Relaxed structures from a DFT study of the Si vacancy at the 30° Shockley partial in Si (Fd-3m)

They can include metastable forms and reference structures, such as a clean host or a free molecule. Learned potentials proposed many of the starting structures, and made any amorphous part.

The defect in the dipole's cell (Si575), relaxed in r2SCAN:
575
Lattice="20.5541 -18.8822 0.9265 19.5229 18.8822 -0.7957 0 0 15.3992" pbc="T T T"
Si 11.993 9.033 -0.318
Si 27.572 9.82 -0.265
Si 16.506 5.886 -0.152
Si 25.389 6.665 -0.175
Si 25.366 9.015 -0.184
Si 14.234 9.815 -0.202
Si 14.252 12.184 -0.18
Si 16.556 3.528 -0.087
Si 23.231 3.522 -0.072
Si 23.178 5.876 -0.125
Si 18.732 6.664 -0.124
Si 18.711 9.023 -0.139
Si 20.933 9.805 -0.135
Si 20.936 12.164 -0.105
Si 23.155 12.949 -0.132
Si 16.496 12.96 -0.115
Si 23.188 15.306 -0.065
Si 21.023 2.731 -0.047
Si 16.555 15.321 -0.04
Si 18.799 16.116 -0.015
Si 12.376 -0.408 0.139
Si 18.917 -0.412 0.08
Si 14.546 0.399 0.067
Si 21.121 0.375 0.06
Si 12.413 -2.775 0.264
Si 25.754 -2.754 0.251
Si 28.079 -6.661 0.403
Si 10.274 -6.036 0.434
Si 10.277 -3.728 0.435
Si 30.323 -3.443 0.444
Si 30.315 -5.835 0.504
Si 8.038 -6.73 0.554
Si 5.871 -2.773 0.671
Si 32.595 -2.712 0.829
Si 5.948 -0.391 0.85
Si 3.785 0.416 0.941
Si 39.551 -0.395 1.07
Si 37.359 0.408 1.121
Si 4.063 2.772 1.164
Si 6.335 3.527 1.244
Si 32.82 -0.371 1.284
Si 6.386 5.89 1.315
Si 33.121 3.613 1.436
Si 33.145 5.952 1.482
Si 8.633 6.649 1.517
Si 28.709 6.714 1.611
Si 28.695 9.052 1.631
Si 10.874 9.844 1.579
Si 9.184 -0.625 1.715
Si 10.953 2.695 1.679
Si 30.912 2.874 1.656
Si 13.142 5.883 1.679
Si 26.512 5.891 1.739
Si 15.362 9.032 1.734
Si 24.256 9.795 1.75
Si 13.176 3.521 1.761
Si 26.553 3.538 1.79
Si 19.848 5.875 1.81
Si 15.373 6.669 1.756
Si 22.065 6.658 1.801
Si 22.04 9.013 1.787
Si 17.593 9.811 1.782
Si 24.249 12.145 1.775
Si 17.604 12.172 1.812
Si 19.833 12.956 1.829
Si 28.829 -0.38 1.945
Si 24.478 0.381 1.94
Si 17.684 2.737 1.861
Si 24.354 2.736 1.853
Si 19.901 3.518 1.867
Si 19.883 15.315 1.901
Si 22.108 16.111 1.883
Si 15.591 -0.392 2.036
Si 22.273 -0.413 1.978
Si 11.243 0.369 2.035
Si 17.803 0.383 2.001
Si 17.968 -16.104 2.099
Si 20.193 -15.305 2.082
Si 20.178 -3.555 2.117
Si 22.393 -2.767 2.12
Si 15.713 -2.742 2.117
Si 20.244 -12.947 2.158
Si 15.834 -12.15 2.208
Si 22.475 -12.168 2.184
Si 15.842 -9.802 2.234
Si 18.062 -9.019 2.203
Si 18.009 -6.669 2.179
Si 24.697 -6.685 2.23
Si 13.553 -5.902 2.232
Si 20.234 -5.913 2.182
Si 13.519 -3.549 2.187
Si 26.896 -3.533 2.22
Si 22.483 -9.814 2.27
Si 11.396 -9.065 2.347
Si 24.716 -9.046 2.258
Si 26.929 -5.896 2.304
Si 9.164 -2.885 2.326
Si 29.12 -2.707 2.302
Si 30.889 0.613 2.269
Si 29.198 -9.851 2.401
Si 11.363 -6.728 2.366
Si 31.441 -6.655 2.466
Si 6.936 -5.959 2.499
Si 6.956 -3.62 2.545
Si 33.692 -5.898 2.664
Si 33.74 -3.532 2.739
Si 7.256 0.363 2.697
Si 36.01 -2.763 2.819
Si 2.712 -0.401 2.858
Si 0.524 0.417 2.917
Si 36.291 -0.405 3.043
Si 34.125 0.392 3.132
Si 7.483 2.702 3.15
Si 34.207 2.773 3.312
Si 32.042 6.721 3.429
Si 9.752 3.433 3.535
Si 29.798 3.715 3.549
Si 9.762 5.824 3.474
Si 29.799 6.024 3.548
Si 12 9.033 3.528
Si 11.995 6.652 3.576
Si 14.237 9.817 3.647
Si 27.584 9.806 3.583
Si 14.319 2.739 3.727
Si 27.657 2.764 3.717
Si 16.499 5.883 3.698
Si 23.186 5.874 3.724
Si 18.726 6.663 3.726
Si 25.397 6.667 3.672
Si 18.709 9.022 3.71
Si 25.37 9.018 3.664
Si 20.933 9.806 3.715
Si 14.251 12.187 3.674
Si 20.941 12.165 3.742
Si 16.493 12.96 3.74
Si 23.163 12.951 3.716
Si 27.693 0.395 3.842
Si 21.029 2.729 3.802
Si 16.547 3.524 3.764
Si 23.236 3.518 3.777
Si 16.545 15.321 3.818
Si 23.211 15.31 3.779
Si 18.785 16.115 3.84
Si 18.954 -0.408 3.919
Si 25.521 -0.411 3.915
Si 14.435 0.39 3.946
Si 21.159 0.373 3.901
Si 21.276 -16.091 4.007
Si 16.891 -15.299 4.05
Si 23.523 -15.315 4.03
Si 16.83 -3.519 4.04
Si 19.048 -2.765 4.027
Si 12.223 -0.427 4.044
Si 23.595 -12.953 4.102
Si 16.933 -12.942 4.118
Si 19.153 -12.15 4.1
Si 19.161 -9.793 4.148
Si 14.667 -6.672 4.144
Si 21.335 -6.699 4.139
Si 16.859 -5.863 4.072
Si 23.561 -5.919 4.146
Si 23.515 -3.562 4.071
Si 12.407 -2.772 4.119
Si 25.734 -2.76 4.108
Si 25.836 -12.197 4.162
Si 12.519 -9.831 4.246
Si 25.849 -9.837 4.186
Si 14.725 -9.018 4.165
Si 21.395 -9.05 4.298
Si 28.086 -9.044 4.305
Si 28.073 -6.665 4.261
Si 10.237 -5.916 4.29
Si 10.219 -3.555 4.297
Si 30.337 -3.452 4.291
Si 8.04 -6.729 4.406
Si 30.318 -5.841 4.354
Si 5.916 -2.796 4.513
Si 6.134 -0.436 4.636
Si 32.625 -2.724 4.663
Si 3.928 0.384 4.742
Si 30.933 0.61 4.726
Si 32.991 -0.39 5.035
Si 39.491 -0.397 4.958
Si 37.303 0.419 5.027
Si 4.096 2.743 4.998
Si 6.357 3.511 5.076
Si 6.405 5.878 5.16
Si 33.141 3.622 5.259
Si 33.159 5.959 5.332
Si 30.939 2.863 5.38
Si 8.646 6.643 5.362
Si 10.888 9.845 5.426
Si 10.925 2.68 5.544
Si 13.132 5.871 5.532
Si 28.7 6.716 5.508
Si 28.689 9.054 5.505
Si 13.161 3.504 5.615
Si 26.54 3.535 5.641
Si 26.503 5.89 5.596
Si 15.366 6.661 5.607
Si 22.065 6.659 5.646
Si 15.359 9.025 5.583
Si 22.039 9.013 5.636
Si 17.592 9.806 5.632
Si 24.254 9.794 5.6
Si 24.245 12.144 5.629
Si 28.979 -0.367 5.695
Si 17.686 2.742 5.707
Si 24.343 2.729 5.712
Si 19.903 3.521 5.714
Si 19.848 5.877 5.657
Si 17.609 12.167 5.659
Si 19.838 12.955 5.676
Si 19.891 15.315 5.744
Si 22.12 16.109 5.724
Si 15.626 -0.394 5.844
Si 17.825 0.389 5.82
Si 24.433 0.37 5.836
Si 22.239 -0.429 5.86
Si 17.968 -16.088 5.963
Si 20.19 -15.277 5.951
Si 20.264 -12.905 6.028
Si 17.946 -6.63 5.993
Si 20.173 -5.919 6.036
Si 13.523 -3.551 6.037
Si 20.153 -3.556 5.975
Si 22.37 -2.791 5.977
Si 15.718 -2.746 5.965
Si 11.088 0.349 5.986
Si 22.507 -12.173 6.053
Si 15.849 -12.131 6.058
Si 15.828 -9.787 6.091
Si 24.748 -9.066 6.125
Si 18.036 -8.968 6.054
Si 24.678 -6.709 6.094
Si 13.56 -5.902 6.08
Si 26.9 -3.531 6.068
Si 29.139 -2.699 6.138
Si 29.222 -9.857 6.246
Si 11.388 -9.068 6.172
Si 11.368 -6.731 6.17
Si 26.919 -5.897 6.161
Si 22.538 -9.841 6.326
Si 31.443 -6.654 6.317
Si 9.139 -2.876 6.304
Si 6.932 -5.963 6.354
Si 6.94 -3.626 6.425
Si 33.689 -5.893 6.519
Si 33.73 -3.523 6.603
Si 35.993 -2.755 6.677
Si 2.778 -0.403 6.657
Si 0.586 0.407 6.721
Si 7.091 0.389 6.652
Si 36.159 -0.388 6.934
Si 9.141 -0.624 6.961
Si 33.963 0.455 7.043
Si 7.455 2.717 7.023
Si 34.198 2.831 7.167
Si 9.757 5.828 7.331
Si 32.032 6.715 7.273
Si 9.738 3.44 7.393
Si 29.844 3.53 7.382
Si 29.832 5.895 7.388
Si 11.992 6.651 7.428
Si 12 9.031 7.381
Si 27.569 9.821 7.436
Si 16.504 5.887 7.548
Si 25.386 6.665 7.524
Si 25.364 9.015 7.515
Si 14.238 9.813 7.497
Si 14.257 12.182 7.519
Si 27.822 0.382 7.635
Si 14.331 2.74 7.574
Si 27.65 2.738 7.558
Si 16.553 3.53 7.614
Si 23.227 3.521 7.628
Si 23.175 5.876 7.575
Si 18.73 6.665 7.576
Si 18.709 9.023 7.562
Si 20.932 9.805 7.566
Si 20.936 12.164 7.595
Si 23.155 12.949 7.569
Si 16.499 12.958 7.584
Si 23.189 15.307 7.636
Si 25.601 -0.455 7.733
Si 21.02 2.731 7.652
Si 16.557 15.319 7.658
Si 18.799 16.115 7.683
Si 21.298 -16.107 7.839
Si 12.377 -0.409 7.839
Si 18.907 -0.399 7.779
Si 14.548 0.394 7.767
Si 21.115 0.375 7.76
Si 23.551 -15.357 7.863
Si 16.912 -15.229 7.9
Si 23.62 -13.014 7.942
Si 19.265 -11.916 7.936
Si 21.061 -7.005 7.946
Si 23.444 -3.678 7.911
Si 16.819 -3.526 7.903
Si 19.031 -2.751 7.877
Si 25.691 -2.829 7.948
Si 17.015 -12.832 7.962
Si 25.85 -12.208 8.007
Si 25.909 -9.839 8.034
Si 19.356 -9.423 7.951
Si 14.698 -9.021 8.014
Si 14.661 -6.672 8.007
Si 23.389 -6.106 7.977
Si 16.866 -5.875 7.955
Si 12.415 -2.776 7.964
Si 12.488 -9.819 8.095
Si 28.086 -6.666 8.103
Si 10.28 -6.036 8.134
Si 10.278 -3.728 8.135
Si 30.326 -3.441 8.143
Si 28.126 -9.046 8.15
Si 30.321 -5.833 8.203
Si 8.042 -6.729 8.255
Si 5.875 -2.778 8.371
Si 32.598 -2.703 8.524
Si 5.954 -0.398 8.551
Si 3.79 0.401 8.645
Si 39.55 -0.396 8.766
Si 37.363 0.419 8.815
Si 4.077 2.75 8.871
Si 6.343 3.521 8.947
Si 32.827 -0.358 8.975
Si 6.396 5.883 9.021
Si 33.125 3.62 9.131
Si 33.155 5.958 9.173
Si 8.641 6.644 9.22
Si 30.914 2.875 9.35
Si 28.704 6.712 9.309
Si 28.689 9.051 9.333
Si 10.889 9.843 9.282
Si 9.186 -0.626 9.417
Si 10.953 2.694 9.381
Si 13.141 5.882 9.381
Si 26.508 5.887 9.437
Si 15.36 9.032 9.437
Si 24.35 2.728 9.55
Si 13.176 3.519 9.462
Si 26.547 3.532 9.487
Si 19.846 5.876 9.51
Si 15.372 6.668 9.458
Si 22.063 6.659 9.5
Si 22.039 9.014 9.488
Si 17.592 9.811 9.483
Si 24.256 9.796 9.451
Si 24.25 12.146 9.475
Si 17.604 12.172 9.512
Si 19.833 12.956 9.529
Si 22.542 -9.855 9.623
Si 28.826 -0.387 9.642
Si 24.47 0.37 9.637
Si 17.681 2.741 9.563
Si 19.9 3.52 9.567
Si 19.882 15.315 9.601
Si 22.107 16.11 9.585
Si 15.59 -0.393 9.742
Si 22.268 -0.427 9.67
Si 11.245 0.368 9.737
Si 17.799 0.388 9.704
Si 17.976 -16.089 9.789
Si 20.194 -15.279 9.761
Si 20.266 -12.908 9.825
Si 22.511 -12.189 9.845
Si 20.161 -3.557 9.795
Si 22.378 -2.789 9.809
Si 15.712 -2.745 9.83
Si 15.847 -12.13 9.894
Si 15.837 -9.786 9.912
Si 24.741 -9.082 9.925
Si 18.049 -8.966 9.87
Si 24.666 -6.727 9.898
Si 17.953 -6.629 9.913
Si 13.556 -5.9 9.944
Si 20.181 -5.92 9.851
Si 13.516 -3.548 9.893
Si 26.881 -3.55 9.909
Si 26.904 -5.912 9.984
Si 9.166 -2.886 10.027
Si 29.109 -2.715 9.994
Si 30.889 0.613 9.958
Si 29.221 -9.855 10.108
Si 11.388 -9.065 10.051
Si 11.365 -6.727 10.071
Si 31.448 -6.656 10.162
Si 6.938 -5.959 10.2
Si 6.957 -3.62 10.247
Si 33.697 -5.897 10.36
Si 33.742 -3.53 10.433
Si 7.258 0.361 10.4
Si 36.012 -2.762 10.515
Si 2.71 -0.401 10.562
Si 0.523 0.419 10.606
Si 36.292 -0.405 10.734
Si 34.126 0.392 10.83
Si 7.484 2.701 10.856
Si 34.207 2.774 11.007
Si 32.042 6.721 11.12
Si 9.752 3.432 11.239
Si 29.797 3.716 11.242
Si 9.761 5.824 11.18
Si 29.799 6.025 11.242
Si 11.999 9.033 11.236
Si 11.994 6.652 11.279
Si 27.584 9.806 11.287
Si 14.318 2.74 11.429
Si 27.657 2.764 11.413
Si 16.499 5.883 11.4
Si 23.186 5.873 11.421
Si 18.725 6.663 11.427
Si 25.397 6.667 11.371
Si 18.708 9.022 11.411
Si 25.37 9.018 11.365
Si 14.236 9.819 11.351
Si 20.932 9.807 11.415
Si 14.25 12.19 11.374
Si 20.94 12.166 11.442
Si 16.493 12.962 11.44
Si 23.162 12.951 11.416
Si 27.694 0.395 11.539
Si 21.03 2.728 11.498
Si 16.546 3.524 11.468
Si 23.237 3.517 11.473
Si 16.545 15.323 11.517
Si 23.21 15.31 11.48
Si 18.786 16.117 11.539
Si 21.401 -9.052 11.638
Si 18.956 -0.411 11.615
Si 25.522 -0.411 11.61
Si 21.161 0.371 11.594
Si 21.274 -16.088 11.684
Si 16.891 -15.298 11.74
Si 23.523 -15.318 11.717
Si 19.05 -2.769 11.722
Si 12.223 -0.426 11.748
Si 14.435 0.391 11.65
Si 23.596 -12.958 11.796
Si 16.933 -12.941 11.803
Si 19.153 -12.15 11.768
Si 19.166 -9.793 11.773
Si 21.336 -6.7 11.766
Si 16.862 -5.864 11.833
Si 23.562 -5.92 11.815
Si 23.516 -3.563 11.757
Si 16.831 -3.52 11.76
Si 12.408 -2.772 11.825
Si 25.735 -2.76 11.8
Si 25.836 -12.199 11.863
Si 12.522 -9.831 11.941
Si 25.854 -9.839 11.883
Si 14.729 -9.019 11.859
Si 14.668 -6.672 11.864
Si 28.072 -6.667 11.941
Si 28.089 -9.045 11.997
Si 10.237 -5.916 11.993
Si 30.316 -5.843 12.043
Si 10.219 -3.555 12
Si 30.334 -3.455 11.983
Si 8.04 -6.729 12.108
Si 5.912 -2.793 12.213
Si 6.128 -0.43 12.337
Si 32.622 -2.73 12.354
Si 3.921 0.397 12.446
Si 30.933 0.611 12.416
Si 32.985 -0.4 12.726
Si 39.492 -0.393 12.654
Si 37.298 0.408 12.721
Si 4.083 2.763 12.705
Si 6.349 3.516 12.779
Si 6.395 5.883 12.866
Si 33.139 3.618 12.954
Si 33.151 5.955 13.023
Si 30.938 2.864 13.073
Si 8.638 6.646 13.065
Si 10.874 9.845 13.13
Si 10.925 2.682 13.246
Si 13.132 5.873 13.234
Si 28.705 6.718 13.206
Si 28.696 9.054 13.205
Si 13.16 3.506 13.316
Si 26.546 3.541 13.338
Si 26.507 5.894 13.294
Si 15.366 6.663 13.309
Si 22.067 6.658 13.345
Si 15.359 9.027 13.286
Si 22.04 9.012 13.335
Si 17.592 9.808 13.333
Si 24.255 9.793 13.3
Si 24.244 12.143 13.328
Si 28.985 -0.361 13.392
Si 17.689 2.737 13.407
Si 24.348 2.736 13.409
Si 19.905 3.519 13.412
Si 19.85 5.875 13.356
Si 17.607 12.169 13.36
Si 19.837 12.956 13.376
Si 19.89 15.316 13.444
Si 22.119 16.112 13.424
Si 15.627 -0.392 13.549
Si 17.83 0.382 13.522
Si 24.444 0.381 13.532
Si 20.185 -15.303 13.631
Si 22.248 -0.415 13.553
Si 17.957 -16.104 13.652
Si 20.239 -12.944 13.695
Si 22.471 -12.165 13.708
Si 15.839 -12.148 13.745
Si 22.484 -9.809 13.676
Si 18.064 -9.019 13.726
Si 18.008 -6.669 13.73
Si 20.232 -5.916 13.707
Si 13.526 -3.553 13.742
Si 20.175 -3.557 13.657
Si 22.389 -2.77 13.666
Si 15.72 -2.742 13.677
Si 11.086 0.35 13.687
Si 15.844 -9.8 13.771
Si 24.718 -9.042 13.781
Si 24.704 -6.679 13.762
Si 13.56 -5.905 13.792
Si 26.939 -5.886 13.842
Si 26.911 -3.518 13.76
Si 29.148 -2.694 13.833
Si 11.398 -9.069 13.873
Si 11.368 -6.732 13.875
Si 29.202 -9.853 13.953
Si 31.436 -6.654 14.014
Si 9.136 -2.874 14.004
Si 6.929 -5.961 14.053
Si 6.936 -3.623 14.125
Si 33.684 -5.893 14.218
Si 33.725 -3.524 14.301
Si 35.99 -2.757 14.376
Si 2.774 -0.399 14.357
Si 0.583 0.41 14.422
Si 7.089 0.392 14.352
Si 36.152 -0.392 14.634
Si 9.139 -0.622 14.659
Si 33.943 0.426 14.743
Si 7.45 2.72 14.723
Si 34.163 2.788 14.867
Si 9.753 5.831 15.031
Si 32.04 6.718 14.972
Si 9.734 3.443 15.093
Si 29.857 3.542 15.081
Si 29.84 5.904 15.087
Si 11.989 6.653 15.129
Si 27.849 0.415 15.333
Si 14.332 2.743 15.273
Si 27.665 2.761 15.257
Si 25.636 -0.403 15.431
Si 21.289 -16.102 15.538
Si 16.866 -15.309 15.6
Si 23.528 -15.31 15.563
Si 23.581 -12.947 15.641
Si 19.141 -12.163 15.636
Si 16.837 -3.536 15.603
Si 23.528 -3.547 15.612
Si 19.052 -2.769 15.576
Si 16.918 -12.951 15.662
Si 25.827 -12.193 15.706
Si 19.156 -9.806 15.661
Si 25.834 -9.826 15.73
Si 14.727 -9.031 15.713
Si 21.383 -9.039 15.669
Si 14.679 -6.682 15.707
Si 21.35 -6.686 15.651
Si 16.89 -5.89 15.655
Si 23.576 -5.905 15.679
Si 12.509 -9.818 15.794
Si 28.076 -9.042 15.847
